Relaxed surfaces of Ga8BiAs7 (F-43m)

Miller indices refer to the conventional cell with roughly a = 11.7 Å. A slab's termination, or an adsorbate's site, needn't be the most stable one. Unless it was free, the lattice is the bulk crystal's, which may come from another functional.

A (100) slab with As3BiGa4 beyond the crystal's formula (As17Bi3Ga20), relaxed in r2SCAN+rVV10:
40
Lattice="8.1049 0 0 0 8.1049 0 0 0 28.9315" pbc="T T F"
Bi 0.398 8.098 8.18
Ga 5.916 8.1 8.368
Ga 6.091 4.057 8.65
As 0.272 4.056 8.667
As 3.801 4.055 8.753
As 3.673 8.103 8.873
Ga 0.035 2.004 10.089
Ga 0.036 6.099 10.105
Ga 4.021 2.049 10.278
Ga 4.022 6.057 10.286
As 1.963 2.015 11.63
As 6.14 1.996 11.574
As 1.967 6.091 11.645
As 6.137 6.109 11.588
Ga 6.23 4.046 12.929
Ga 6.105 0.007 13.033
Ga 1.873 4.047 12.988
Ga 2.004 0.007 13.054
As 4.059 0.017 14.424
As 8.101 0.004 14.466
Bi 4.068 4.037 14.466
As 8.088 4.046 14.507
Ga 8.098 2 15.899
Ga 8.098 6.101 15.878
Ga 4.058 6.232 15.943
Ga 4.059 1.875 16.002
As 1.996 1.968 17.343
As 2.014 6.138 17.287
As 6.09 6.142 17.301
As 6.109 1.965 17.357
Ga 2.048 4.083 18.646
Ga 6.056 4.083 18.653
Ga 2.006 8.069 18.826
Ga 6.101 8.07 18.842
As 0.001 4.432 20.058
As 4.05 4.304 20.178
Ga 4.048 2.014 20.282
As 4.049 7.833 20.265
Ga 0.005 2.189 20.563
Bi 0.007 7.707 20.751

A (100) slab with As6Bi2Ga14 beyond the crystal's formula (As13Bi3Ga22), relaxed in r2SCAN+rVV10:
38
Lattice="8.1049 0 0 0 8.1049 0 0 0 28.9315" pbc="T T F"
Bi 7.931 8.072 8.213
As 7.647 3.983 8.657
Ga 2.699 8.06 8.989
Ga 5.316 3.969 9.261
Ga 5.375 8.048 9.297
Ga 8.038 5.985 10.041
Ga 8.041 2.016 10.093
Ga 4.12 5.947 10.09
Ga 4.131 2.021 10.181
As 2.025 6.042 11.434
As 2.019 1.976 11.506
As 6.17 1.917 11.73
As 6.153 6.115 11.654
Ga 1.959 4.039 12.883
Ga 2.048 8.03 12.947
Ga 6.268 4.044 12.984
Ga 6.124 8.035 13.172
Bi 4.081 4.024 14.466
As 0.089 4.07 14.464
As 0.095 8.01 14.466
As 4.035 8.016 14.467
Ga 0.07 1.981 15.759
Ga 4.061 1.837 15.947
Ga 0.074 6.057 15.984
Ga 4.065 6.145 16.048
As 6.188 1.935 17.201
As 1.989 1.952 17.278
As 6.129 6.086 17.426
As 2.063 6.08 17.498
Ga 6.089 0.064 18.839
Ga 2.158 3.985 18.841
Ga 6.084 3.974 18.75
Ga 2.12 0.067 18.891
Ga 0.057 2.73 19.634
Ga 4.136 2.789 19.67
Ga 0.044 5.406 19.943
As 4.122 0.458 20.275
Bi 0.033 0.174 20.718

A (100) slab with As6Bi2Ga14 beyond the crystal's formula (As13Bi3Ga22), relaxed in r2SCAN+rVV10:
38
Lattice="8.1049 0 0 0 8.1049 0 0 0 28.9315" pbc="T T F"
Bi 7.651 8.06 8.152
As 7.659 3.945 8.608
Ga 2.384 8.042 9.044
Ga 5.149 8.038 9.211
Ga 5.344 3.945 9.259
Ga 7.984 5.974 9.973
Ga 7.987 1.972 10.06
Ga 4.189 5.936 10.183
Ga 4.195 1.993 10.284
As 2.017 6.034 11.367
As 2.018 1.928 11.469
As 6.204 6.041 11.692
As 6.206 1.921 11.796
Ga 1.966 4.023 12.842
Ga 2.064 7.986 12.93
Ga 6.319 4.023 13.063
Ga 6.162 7.988 13.165
As 4.06 7.952 14.43
As 0.152 4.045 14.501
Bi 4.077 4.028 14.466
As 0.126 7.979 14.466
Ga 0.117 1.943 15.766
Ga 4.082 1.786 15.868
Ga 0.119 6.041 16.002
Ga 4.082 6.139 16.089
As 6.184 1.899 17.136
As 2.064 1.901 17.239
As 6.177 6.087 17.462
As 2.071 6.088 17.564
Ga 6.112 3.91 18.648
Ga 2.169 3.916 18.748
Ga 6.133 0.118 18.871
Ga 2.131 0.121 18.959
Ga 4.16 2.761 19.672
Ga 0.067 2.956 19.72
Ga 0.063 5.72 19.887
As 4.159 0.446 20.324
Bi 0.045 0.454 20.779

A (100) slab with As3BiGa6 beyond the crystal's formula (As17Bi3Ga22), relaxed in r2SCAN+rVV10:
42
Lattice="8.1049 0 0 0 8.1049 0 0 0 28.9315" pbc="T T F"
Ga 1.927 2.936 7.326
Ga 5.954 0.849 8.087
Ga 5.979 3.331 8.186
Bi 0.463 8.072 8.274
As 3.777 0.006 8.745
As 0.049 4.111 8.796
As 3.815 4.105 8.828
Ga 0.049 1.99 10.127
Ga 3.946 2.014 10.24
Ga 0.011 6.147 10.166
Ga 3.994 6.142 10.218
As 6.094 2.01 11.544
As 6.082 6.156 11.563
As 1.952 2.024 11.674
As 1.974 6.117 11.653
Ga 6.202 4.076 12.873
Ga 6.058 0.038 13.032
Ga 1.88 4.073 12.994
Ga 1.98 0.014 13.084
As 4.029 0.048 14.463
As 8.061 0.044 14.466
Bi 4.07 4.035 14.466
As 8.057 4.076 14.469
Ga 8.091 6.125 15.847
Ga 8.067 2.047 15.899
Ga 4.032 6.225 15.938
Ga 4.028 1.903 16.058
As 1.988 6.13 17.278
As 6.081 6.153 17.257
As 1.949 2.023 17.368
As 6.094 2.011 17.387
Ga 1.963 4.111 18.713
Ga 6.091 4.159 18.691
Ga 1.958 8.094 18.765
Ga 6.115 8.056 18.804
As 4 4.29 20.103
As 3.994 8.056 20.135
As 8.099 4.328 20.186
Ga 4.774 2.126 20.745
Bi 0.033 7.642 20.657
Ga 7.255 2.151 20.844
Ga 5.168 6.178 21.606

A (100) slab with As3BiGa6 beyond the crystal's formula (As17Bi3Ga22), relaxed in r2SCAN+rVV10:
42
Lattice="8.1049 0 0 0 8.1049 0 0 0 28.9315" pbc="T T F"
Ga 1.893 2.899 7.472
Ga 5.988 0.784 8.084
Ga 5.956 3.273 8.161
Bi 0.474 8.085 8.239
As 3.797 0.025 8.736
As 0.006 4.119 8.799
As 3.814 4.1 8.836
Ga 0.037 1.982 10.128
Ga 3.948 2.003 10.247
Ga 0.004 6.168 10.163
Ga 4.002 6.169 10.203
As 6.088 2.011 11.552
As 1.978 6.127 11.637
As 6.078 6.152 11.565
As 1.946 2.03 11.67
Ga 6.205 4.077 12.879
Ga 6.054 0.035 13.036
Ga 1.877 4.083 12.985
Ga 1.974 0.019 13.079
As 4.022 0.044 14.461
As 8.06 0.045 14.466
Bi 4.066 4.039 14.466
As 8.061 4.083 14.471
Ga 8.07 2.05 15.896
Ga 8.086 6.131 15.853
Ga 4.022 6.228 15.947
Ga 4.028 1.9 16.052
As 1.978 6.127 17.295
As 6.075 6.159 17.261
As 1.953 2.027 17.367
As 6.094 2.016 17.379
Ga 1.936 4.103 18.729
Ga 6.102 4.157 18.684
Ga 1.937 8.1 18.769
Ga 6.123 8.068 18.803
As 4.005 4.291 20.095
As 3.986 8.099 20.132
As 8.079 4.308 20.195
Bi 0.02 7.631 20.692
Ga 4.832 2.148 20.771
Ga 7.321 2.117 20.848
Ga 5.206 6.212 21.46

A (100) slab with As3BiGa2 beyond the crystal's formula (As17Bi3Ga18), relaxed in r2SCAN+rVV10:
38
Lattice="8.1049 0 0 0 8.1049 0 0 0 28.7781" pbc="T T F"
Bi 4.897 4.058 8.207
Ga 6.127 0.043 8.448
As 3.84 0.048 8.592
As 7.661 4.061 8.577
As 0.288 0.027 8.674
Ga 4.138 6.052 10.04
Ga 4.139 2.117 10.094
Ga 8.025 2.12 10.093
Ga 8.023 6.022 10.066
As 2.047 2.125 11.438
As 2.059 6.017 11.385
As 6.068 2.044 11.637
As 6.054 6.11 11.585
Ga 2.142 8.101 12.704
Ga 5.89 0.006 12.938
Ga 2.052 4.097 12.941
Ga 6.055 4.1 12.997
As 4.031 4.073 14.389
As 0.014 4.151 14.366
Bi 0.041 8.064 14.389
As 3.954 8.091 14.413
Ga 4.005 2.05 15.781
Ga 8.099 2.215 15.84
Ga 4.008 6.053 15.837
Ga 0.004 5.963 16.074
As 6.061 2.037 17.141
As 1.995 2.051 17.193
As 5.98 6.058 17.34
As 2.088 6.046 17.393
Ga 2.083 0.082 18.712
Ga 5.985 0.08 18.685
Ga 2.053 3.967 18.738
Ga 5.988 3.966 18.684
As 8.078 7.817 20.104
As 4.043 0.444 20.201
As 8.057 4.265 20.186
Ga 8.062 1.977 20.33
Bi 4.047 3.208 20.571

A (100) slab with As3BiGa2 beyond the crystal's formula (As17Bi3Ga18), relaxed in r2SCAN+rVV10:
38
Lattice="8.1049 0 0 0 8.1049 0 0 0 28.7781" pbc="T T F"
Bi 4.93 4.081 8.297
Ga 6.098 0.05 8.47
As 3.808 0.058 8.627
As 0.268 0.035 8.671
As 7.684 4.072 8.651
Ga 4.145 6.105 10.05
Ga 4.144 2.097 10.093
Ga 8.041 2.102 10.117
Ga 8.045 6.058 10.091
As 2.061 2.12 11.448
As 2.077 6.023 11.401
As 6.074 2.042 11.645
As 6.07 6.126 11.602
Ga 2.163 0.001 12.728
Ga 2.052 4.094 12.94
Ga 5.903 0.02 12.965
Ga 6.053 4.102 12.992
As 0.012 4.135 14.357
As 4.032 4.073 14.389
Bi 0.058 8.047 14.389
As 3.97 8.093 14.421
Ga 4.003 2.052 15.786
Ga 8.085 2.202 15.813
Ga 4.011 6.053 15.838
Ga 8.104 5.942 16.051
As 6.063 2.031 17.133
As 1.979 2.035 17.176
As 5.985 6.044 17.33
As 2.082 6.028 17.377
Ga 2.047 0.06 18.687
Ga 6.003 0.064 18.661
Ga 1.999 3.96 18.728
Ga 6.008 3.961 18.685
As 4.033 0.421 20.127
As 8.069 7.837 20.107
As 8.047 4.297 20.152
Ga 8.055 2.007 20.308
Bi 4.024 3.175 20.482

A (100) slab with AsBi3Ga10 beyond the crystal's formula (As22Bi6Ga34), relaxed in r2SCAN+rVV10:
62
Lattice="11.4621 0 0 0 11.4621 0 0 0 28.9315" pbc="T T F"
Bi 11.262 0.152 8.279
Bi 5.913 5.595 8.28
Ga 9.207 1.9 8.368
Ga 8.006 3.892 8.383
Ga 3.474 9.201 9.999
Ga 7.608 1.85 10.407
Ga 9.596 3.938 10.429
Ga 1.042 1.16 10.462
Ga 4.667 4.643 10.516
Ga 6.854 6.84 10.483
Ga 10.358 10.378 10.53
As 2.821 5.904 11.376
As 0.146 8.546 11.415
As 5.652 8.641 11.526
As 2.863 11.409 11.477
As 8.574 0.019 11.715
As 5.76 2.833 11.66
As 11.455 2.953 11.68
As 8.634 5.787 11.724
Ga 4.149 1.446 12.931
Ga 1.644 4.39 12.892
Ga 10.066 7.433 12.946
Ga 4.271 7.13 12.976
Ga 7.212 9.849 12.984
Ga 1.379 10.041 12.965
Ga 10.039 1.468 13.135
Ga 7.159 4.327 13.122
As 2.864 2.905 14.393
As 2.84 8.607 14.407
As 8.598 2.905 14.538
Bi 0 5.779 14.466
As 5.731 5.79 14.466
As 8.622 8.607 14.524
Bi 5.731 11.437 14.466
As 0 11.452 14.466
Ga 1.423 1.468 15.796
Ga 4.304 4.327 15.809
Ga 4.25 9.849 15.948
Ga 7.313 1.446 16.001
Ga 9.818 4.39 16.04
Ga 7.191 7.13 15.955
Ga 1.396 7.433 15.986
Ga 10.083 10.041 15.966
As 2.888 0.019 17.217
As 2.828 5.787 17.207
As 5.703 2.833 17.271
As 0.007 2.953 17.252
As 5.81 8.641 17.406
As 11.316 8.546 17.517
As 8.599 11.409 17.454
As 8.642 5.904 17.556
Ga 6.795 4.643 18.415
Ga 4.608 6.84 18.448
Ga 1.104 10.378 18.401
Ga 10.42 1.16 18.469
Ga 3.854 1.85 18.525
Ga 1.866 3.938 18.503
Ga 7.988 9.201 18.932
Ga 3.456 3.892 20.548
Ga 2.255 1.9 20.564
Bi 0.201 0.152 20.653
Bi 5.549 5.595 20.651

A (100) slab with AsBi3Ga10 beyond the crystal's formula (As22Bi6Ga34, net moment 1.5 μB), relaxed in r2SCAN+rVV10:
62
Lattice="11.4621 0 0 0 11.4621 0 0 0 28.9315" pbc="T T F"
Bi 11.225 0.14 8.273
Ga 9.109 1.837 8.328
Ga 8.091 3.947 8.346
Bi 5.951 5.61 8.274
Ga 3.478 9.209 10
Ga 7.627 1.855 10.415
Ga 9.569 3.926 10.435
Ga 1.017 1.158 10.451
Ga 4.688 4.646 10.504
Ga 6.868 6.859 10.482
Ga 10.344 10.357 10.529
As 2.833 5.896 11.369
As 0.135 8.533 11.419
As 5.661 8.654 11.528
As 2.85 11.42 11.47
As 8.582 0.019 11.726
As 5.764 2.832 11.653
As 11.448 2.955 11.671
As 8.625 5.786 11.734
Ga 4.146 1.452 12.926
Ga 1.646 4.384 12.886
Ga 4.279 7.132 12.969
Ga 10.059 7.425 12.958
Ga 7.218 9.856 12.996
Ga 1.371 10.039 12.958
Ga 10.048 1.464 13.139
Ga 7.15 4.331 13.126
As 2.864 2.905 14.399
As 2.84 8.607 14.391
As 8.598 2.905 14.532
Bi 0 5.77 14.466
As 5.731 5.8 14.466
As 8.622 8.607 14.541
As 0 11.444 14.466
Bi 5.731 11.447 14.466
Ga 1.415 1.464 15.792
Ga 4.312 4.331 15.805
Ga 4.244 9.856 15.936
Ga 7.316 1.452 16.005
Ga 9.816 4.384 16.045
Ga 7.183 7.132 15.962
Ga 1.403 7.425 15.974
Ga 10.092 10.039 15.973
As 2.88 0.019 17.205
As 2.837 5.786 17.198
As 5.698 2.832 17.278
As 0.014 2.955 17.26
As 5.801 8.654 17.403
As 11.327 8.533 17.512
As 8.612 11.42 17.461
As 8.629 5.896 17.562
Ga 6.774 4.646 18.428
Ga 4.594 6.859 18.45
Ga 1.118 10.357 18.403
Ga 10.445 1.158 18.481
Ga 3.836 1.855 18.517
Ga 1.893 3.926 18.496
Ga 7.984 9.209 18.932
Ga 2.353 1.837 20.604
Ga 3.371 3.947 20.586
Bi 0.238 0.14 20.658
Bi 5.511 5.61 20.658

A (100) slab with AsBi3Ga12 beyond the crystal's formula (As22Bi6Ga36), relaxed in r2SCAN+rVV10:
64
Lattice="11.4621 0 0 0 11.4621 0 0 0 28.9315" pbc="T T F"
Bi 11.33 0.154 8.204
Bi 5.863 5.577 8.204
Ga 9.421 2.053 8.363
Ga 7.772 3.678 8.363
Ga 1.826 7.576 9.758
Ga 3.905 9.617 9.758
Ga 7.565 1.828 10.342
Ga 9.628 3.903 10.342
Ga 0.978 1.012 10.541
Ga 4.753 4.719 10.541
Ga 6.727 6.691 10.535
Ga 10.466 10.502 10.535
As 2.835 5.823 11.498
As 0.071 8.571 11.501
As 5.66 8.622 11.501
As 2.896 11.37 11.498
As 8.576 0.016 11.665
As 5.752 2.836 11.667
As 11.441 2.895 11.667
As 8.617 5.715 11.665
Ga 4.156 1.435 12.926
Ga 1.575 4.296 12.926
Ga 9.987 7.337 12.937
Ga 7.206 9.856 12.937
Ga 4.297 7.169 13.004
Ga 1.434 10.024 13.004
Ga 10.027 1.437 13.127
Ga 7.166 4.294 13.127
As 2.866 2.866 14.395
As 8.597 2.866 14.537
Bi 0 5.772 14.466
As 5.731 5.773 14.466
As 2.866 8.597 14.454
As 8.597 8.597 14.477
As 0 11.42 14.466
Bi 5.731 11.421 14.466
Ga 1.435 1.437 15.804
Ga 4.296 4.294 15.804
Ga 7.165 7.169 15.928
Ga 10.028 10.024 15.928
Ga 7.306 1.435 16.005
Ga 9.887 4.296 16.005
Ga 1.475 7.337 15.995
Ga 4.256 9.856 15.995
As 2.886 0.016 17.266
As 5.71 2.836 17.265
As 0.021 2.895 17.265
As 2.845 5.715 17.266
As 8.627 5.823 17.433
As 5.802 8.622 17.431
As 11.391 8.571 17.431
As 8.566 11.37 17.433
Ga 10.484 1.012 18.39
Ga 6.709 4.719 18.39
Ga 4.735 6.691 18.396
Ga 0.996 10.502 18.396
Ga 3.897 1.828 18.59
Ga 1.834 3.903 18.59
Ga 9.636 7.576 19.174
Ga 7.557 9.617 19.174
Ga 2.041 2.053 20.568
Ga 3.69 3.678 20.568
Bi 0.132 0.154 20.727
Bi 5.599 5.577 20.727

A (100) slab with AsBi3Ga12 beyond the crystal's formula (As22Bi6Ga36, net moment 3.3 μB), relaxed in r2SCAN+rVV10:
64
Lattice="11.4621 0 0 0 11.4621 0 0 0 28.9315" pbc="T T F"
Bi 11.296 0.148 8.158
Bi 5.897 5.583 8.158
Ga 9.291 1.936 8.347
Ga 7.902 3.795 8.347
Ga 1.825 7.575 9.762
Ga 3.906 9.618 9.762
Ga 7.577 1.815 10.354
Ga 9.617 3.916 10.354
Ga 0.936 0.989 10.512
Ga 4.795 4.742 10.512
Ga 6.72 6.693 10.512
Ga 10.473 10.501 10.512
As 2.856 5.819 11.489
As 0.08 8.577 11.512
As 5.651 8.616 11.512
As 2.875 11.374 11.489
As 8.591 0.01 11.68
As 5.77 2.846 11.654
As 11.423 2.885 11.654
As 8.603 5.721 11.68
Ga 4.167 1.433 12.898
Ga 1.564 4.299 12.898
Ga 9.994 7.333 12.934
Ga 7.199 9.86 12.934
Ga 4.286 7.173 13.017
Ga 1.445 10.02 13.017
Ga 10.012 1.449 13.145
Ga 7.181 4.282 13.145
As 2.866 2.866 14.353
Bi 0 5.763 14.466
As 5.731 5.766 14.466
As 2.866 8.597 14.474
As 8.597 8.597 14.458
As 0 11.427 14.466
Bi 5.731 11.431 14.466
As 8.597 2.866 14.578
Ga 1.45 1.449 15.786
Ga 4.281 4.282 15.786
Ga 7.176 7.173 15.915
Ga 10.017 10.02 15.915
Ga 7.295 1.433 16.034
Ga 9.898 4.299 16.034
Ga 1.468 7.333 15.997
Ga 4.263 9.86 15.997
As 2.872 0.01 17.251
As 5.692 2.846 17.277
As 0.039 2.885 17.277
As 2.86 5.721 17.251
As 8.606 5.819 17.442
As 5.811 8.616 17.42
As 11.382 8.577 17.42
As 8.588 11.374 17.442
Ga 10.526 0.989 18.42
Ga 6.667 4.742 18.42
Ga 4.742 6.693 18.42
Ga 0.989 10.501 18.42
Ga 3.886 1.815 18.577
Ga 1.845 3.916 18.577
Ga 9.637 7.575 19.169
Ga 7.556 9.618 19.169
Ga 2.171 1.936 20.585
Ga 3.56 3.795 20.585
Bi 0.166 0.148 20.774
Bi 5.565 5.583 20.774

A (100) slab with As5BiGa18 beyond the crystal's formula (As26Bi4Ga42, net moment 1.3 μB), relaxed in r2SCAN+rVV10:
72
Lattice="11.4621 0 0 0 11.4621 0 0 0 28.9315" pbc="T T F"
Bi 11.121 0.336 8.224
Ga 4.952 0.881 8.335
Ga 10.54 6.463 8.341
Ga 0.913 4.728 8.378
Ga 6.691 10.513 8.385
As 2.861 2.857 8.601
As 8.564 8.562 8.605
Ga 9.292 2.146 9.258
Ga 10.011 10.075 10.024
Ga 7.038 1.214 10.119
Ga 1.362 1.43 10.057
Ga 10.225 4.392 10.141
Ga 0.908 6.625 10.258
Ga 4.8 10.531 10.272
Ga 3.96 3.938 10.409
Ga 7.497 7.475 10.431
As 11.454 8.623 11.475
As 2.816 11.447 11.51
As 5.787 2.862 11.568
As 8.582 5.648 11.59
As 2.864 5.748 11.581
As 5.689 8.585 11.602
As 8.634 11.4 11.622
As 0.038 2.812 11.659
Ga 4.174 1.506 12.902
Ga 9.951 7.279 12.892
Ga 1.534 4.191 13.007
Ga 7.264 9.926 12.997
Ga 1.426 9.99 12.982
Ga 10.051 1.369 13.054
Ga 7.138 4.29 13.06
Ga 4.29 7.14 13.063
As 8.58 2.83 14.432
As 2.843 8.569 14.436
Bi 5.731 0.024 14.466
As 2.882 2.83 14.5
As 5.731 5.722 14.466
Bi 0 5.773 14.466
As 8.619 8.569 14.496
As 0 11.386 14.466
Ga 1.411 1.369 15.877
Ga 9.928 4.191 15.924
Ga 4.324 4.29 15.872
Ga 7.172 7.14 15.869
Ga 4.198 9.926 15.934
Ga 10.036 9.99 15.95
Ga 7.288 1.506 16.029
Ga 1.511 7.279 16.04
As 11.424 2.812 17.273
As 2.88 5.648 17.342
As 5.774 8.585 17.33
As 2.828 11.4 17.309
As 5.675 2.862 17.363
As 8.599 5.748 17.351
As 8.646 11.447 17.422
As 0.008 8.623 17.456
Ga 7.503 3.938 18.522
Ga 3.965 7.475 18.5
Ga 10.554 6.625 18.674
Ga 6.662 10.531 18.66
Ga 4.424 1.214 18.812
Ga 1.237 4.392 18.791
Ga 10.1 1.43 18.874
Ga 1.451 10.075 18.907
Ga 2.17 2.146 19.673
As 8.601 2.857 20.33
As 2.899 8.562 20.326
Ga 4.771 10.513 20.546
Ga 6.511 0.881 20.596
Ga 10.55 4.728 20.554
Ga 0.922 6.463 20.591
Bi 0.342 0.336 20.708

A (100) slab with AsBi3Ga14 beyond the crystal's formula (As22Bi6Ga38, net moment 1.7 μB), relaxed in r2SCAN+rVV10:
66
Lattice="11.4621 0 0 0 11.4621 0 0 0 28.9315" pbc="T T F"
Bi 0.064 11.374 8.135
Bi 5.418 6.043 8.191
Ga 3.268 8.182 8.165
Ga 9.521 1.921 8.344
Ga 7.723 3.717 8.409
Ga 1.926 7.57 10.192
Ga 3.866 9.506 10.207
Ga 1.078 1.059 10.336
Ga 7.628 1.839 10.257
Ga 9.586 3.802 10.272
Ga 4.618 4.649 10.337
Ga 10.362 10.342 10.32
Ga 6.788 6.821 10.364
As 5.722 2.839 11.55
As 0.02 8.56 11.531
As 11.453 2.82 11.617
As 2.843 5.688 11.614
As 8.586 5.698 11.58
As 5.729 8.582 11.648
As 2.857 11.396 11.553
As 8.597 11.422 11.597
Ga 4.191 1.485 12.912
Ga 9.952 7.239 12.926
Ga 1.54 4.159 12.979
Ga 7.15 4.255 13.041
Ga 7.271 9.896 12.996
Ga 1.412 9.99 13.018
Ga 10.032 1.37 13.06
Ga 4.297 7.106 13.061
As 2.878 2.806 14.473
As 8.585 2.806 14.459
Bi 0 5.701 14.466
As 5.731 5.679 14.466
As 2.836 8.553 14.45
As 8.626 8.553 14.481
As 0 11.403 14.466
Bi 5.731 11.459 14.466
Ga 1.43 1.37 15.871
Ga 4.312 4.255 15.89
Ga 7.165 7.106 15.871
Ga 4.191 9.896 15.936
Ga 10.05 9.99 15.913
Ga 7.271 1.485 16.019
Ga 9.923 4.159 15.952
Ga 1.51 7.239 16.005
As 0.009 2.82 17.314
As 8.619 5.688 17.317
As 5.733 8.582 17.283
As 2.865 11.422 17.335
As 5.74 2.839 17.382
As 2.876 5.698 17.352
As 11.442 8.56 17.401
As 8.605 11.396 17.378
Ga 10.384 1.059 18.595
Ga 6.844 4.649 18.594
Ga 4.674 6.821 18.567
Ga 1.1 10.342 18.612
Ga 3.834 1.839 18.674
Ga 1.876 3.802 18.66
Ga 9.536 7.57 18.74
Ga 7.596 9.506 18.724
Ga 3.739 3.717 20.522
Ga 1.941 1.921 20.588
Bi 6.044 6.043 20.741
Ga 8.195 8.182 20.766
Bi 11.399 11.374 20.796

A (100) slab with AsBi3Ga14 beyond the crystal's formula (As22Bi6Ga38), relaxed in r2SCAN+rVV10:
66
Lattice="11.4621 0 0 0 11.4621 0 0 0 28.9315" pbc="T T F"
Bi 6.044 5.728 8.129
Bi 11.06 0.182 8.197
Ga 8.458 4.385 8.238
Ga 8.971 2.02 8.322
Ga 9.711 6.692 9.264
Ga 1.265 7.277 9.764
Ga 7.216 7.215 10.124
Ga 4.745 4.68 10.238
Ga 7.521 1.715 10.26
Ga 0.919 1.072 10.375
Ga 3.327 9.088 10.359
Ga 10.189 10.216 10.353
Ga 9.53 3.885 10.523
As 2.888 5.802 11.408
As 2.802 11.415 11.439
As 5.751 2.874 11.533
As 5.683 8.615 11.45
As 0.046 8.627 11.635
As 11.458 2.902 11.658
As 8.506 5.77 11.736
As 8.578 11.453 11.698
Ga 4.178 1.474 12.848
Ga 1.617 4.3 12.894
Ga 7.161 9.896 12.946
Ga 4.337 7.138 12.951
Ga 9.943 7.319 13.005
Ga 10.019 1.446 13.116
Ga 7.097 4.245 13.119
Ga 1.433 10.079 13.072
As 2.893 2.865 14.386
As 2.929 8.61 14.423
As 0 0.03 14.466
Bi 5.731 0.031 14.466
As 8.569 2.865 14.546
Bi 0 5.74 14.466
As 5.731 5.76 14.466
As 8.533 8.61 14.508
Ga 1.443 1.446 15.816
Ga 4.365 4.245 15.812
Ga 1.519 7.319 15.927
Ga 10.029 10.079 15.859
Ga 9.845 4.3 16.037
Ga 7.125 7.138 15.98
Ga 4.301 9.896 15.986
Ga 7.284 1.474 16.084
As 2.956 5.77 17.196
As 2.884 11.453 17.234
As 0.004 2.902 17.273
As 11.417 8.627 17.297
As 5.711 2.874 17.398
As 8.574 5.802 17.523
As 5.779 8.615 17.481
As 8.66 11.415 17.492
Ga 1.932 3.885 18.408
Ga 10.543 1.072 18.557
Ga 8.135 9.088 18.572
Ga 1.274 10.216 18.578
Ga 3.941 1.715 18.672
Ga 6.717 4.68 18.694
Ga 4.246 7.215 18.807
Ga 10.197 7.277 19.168
Ga 1.752 6.692 19.667
Ga 2.491 2.02 20.61
Bi 0.402 0.182 20.735
Ga 3.004 4.385 20.694
Bi 5.418 5.728 20.803

A (100) slab with AsBi3Ga14 beyond the crystal's formula (As22Bi6Ga38), relaxed in r2SCAN+rVV10:
66
Lattice="11.4621 0 0 0 11.4621 0 0 0 28.9315" pbc="T T F"
Ga 9.463 1.845 7.954
Bi 11.435 11.405 8.122
Bi 6.094 5.367 8.154
Ga 8.183 3.689 8.731
Ga 10.804 7.161 9.365
Ga 10.064 4.738 10.044
Ga 10.176 9.76 10.012
Ga 1.722 7.553 10.1
Ga 0.945 1.155 10.283
Ga 7.639 1.803 10.325
Ga 4.703 4.545 10.328
Ga 6.894 6.804 10.313
Ga 3.445 9.309 10.603
As 11.382 3.016 11.446
As 8.705 11.341 11.449
As 2.779 0.07 11.51
As 2.924 5.755 11.501
As 5.68 8.586 11.452
As 5.795 2.83 11.665
As 8.562 5.796 11.738
As 0.104 8.701 11.781
Ga 7.213 9.959 12.828
Ga 10.035 1.486 12.925
Ga 1.523 4.221 12.861
Ga 4.186 1.504 12.967
Ga 4.319 7.16 13.02
Ga 9.943 7.35 13.037
Ga 7.181 4.316 13.133
Ga 1.479 10.181 13.176
As 2.821 2.864 14.436
As 0 0.176 14.466
As 8.641 2.864 14.495
Bi 0 5.723 14.466
As 5.731 5.764 14.466
As 2.951 8.681 14.478
As 8.511 8.681 14.454
Bi 5.731 11.421 14.466
Ga 4.281 4.316 15.799
Ga 9.984 10.181 15.755
Ga 7.143 7.16 15.912
Ga 1.519 7.35 15.894
Ga 1.427 1.486 16.006
Ga 7.276 1.504 15.965
Ga 9.939 4.221 16.07
Ga 4.25 9.959 16.104
As 2.9 5.796 17.194
As 11.359 8.701 17.15
As 5.667 2.83 17.267
As 8.683 0.07 17.422
As 8.539 5.755 17.43
As 0.08 3.016 17.486
As 5.782 8.586 17.48
As 2.757 11.341 17.482
Ga 8.017 9.309 18.328
Ga 10.517 1.155 18.648
Ga 3.823 1.803 18.606
Ga 6.759 4.545 18.603
Ga 4.568 6.804 18.619
Ga 9.74 7.553 18.831
Ga 1.398 4.738 18.888
Ga 1.286 9.76 18.92
Ga 0.658 7.161 19.567
Ga 3.279 3.689 20.201
Bi 5.368 5.367 20.777
Bi 0.027 11.405 20.809
Ga 2 1.845 20.978
